Relaxed crystal structures

Fe2IrGa (F-43m), relaxed in r2SCAN:
{"group": "F-43m", "cell": {"a": 5.919}, "sites": [["Fe", "4a", 0, 0, 0], ["Fe", "4c", 0.25, 0.25, 0.25], ["Ir", "4b", 0.5, 0.5, 0.5], ["Ga", "4d", 0.75, 0.75, 0.75]]}

Fe5Ga2Si (I4/mmm), relaxed in r2SCAN:
{"group": "I4/mmm", "cell": {"a": 3.634, "c": 14.82}, "sites": [["Fe", "2a", 0, 0, 0], ["Fe", "8g", 0, 0.5, 0.1213], ["Ga", "4e", 0, 0, 0.2464], ["Si", "2b", 0, 0, 0.5]]}
